Relaxed crystal structures

RaSi4O9 (P321), relaxed in r2SCAN:
{"group": "P321", "cell": {"a": 11.388, "c": 4.492}, "sites": [["Ra", "3e", 0.3355, 0, 0], ["Si", "1a", 0, 0, 0], ["Si", "2d", "1/3", "2/3", 0.9068], ["Si", "3f", 0.819, 0, 0.5], ["Si", "6g", 0.1477, 0.6663, 0.4165], ["O", "3f", 0.5319, 0, 0.5], ["O", "6g", 0.0726, 0.1476, 0.7662], ["O", "6g", 0.112, 0.787, 0.338], ["O", "6g", 0.1876, 0.6064, 0.1343], ["O", "6g", 0.2589, 0.7395, 0.678]]}

RaGe4O9 (P321), relaxed in r2SCAN:
{"group": "P321", "cell": {"a": 11.788, "c": 4.749}, "sites": [["Ra", "3e", 0.3338, 0, 0], ["Ge", "1a", 0, 0, 0], ["Ge", "2d", "1/3", "2/3", 0.0983], ["Ge", "3f", 0.8212, 0, 0.5], ["Ge", "6g", 0.1497, 0.6643, 0.5877], ["O", "3f", 0.5214, 0, 0.5], ["O", "6g", 0.0649, 0.1505, 0.2342], ["O", "6g", 0.1122, 0.7877, 0.6842], ["O", "6g", 0.1832, 0.5939, 0.874], ["O", "6g", 0.2506, 0.5154, 0.3248]]}

SrGe4O9 (P321), relaxed in HSEsol:
{"group": "P321", "cell": {"a": 11.275, "c": 4.745}, "sites": [["Sr", "3e", 0.3265, 0, 0], ["Ge", "1a", 0, 0, 0], ["Ge", "2d", "1/3", "2/3", 0.1072], ["Ge", "3f", 0.8209, 0, 0.5], ["Ge", "6g", 0.1506, 0.6592, 0.6007], ["O", "3f", 0.5118, 0, 0.5], ["O", "6g", 0.06, 0.154, 0.2374], ["O", "6g", 0.1103, 0.7853, 0.7043], ["O", "6g", 0.1804, 0.5767, 0.8772], ["O", "6g", 0.2495, 0.511, 0.3289]]}
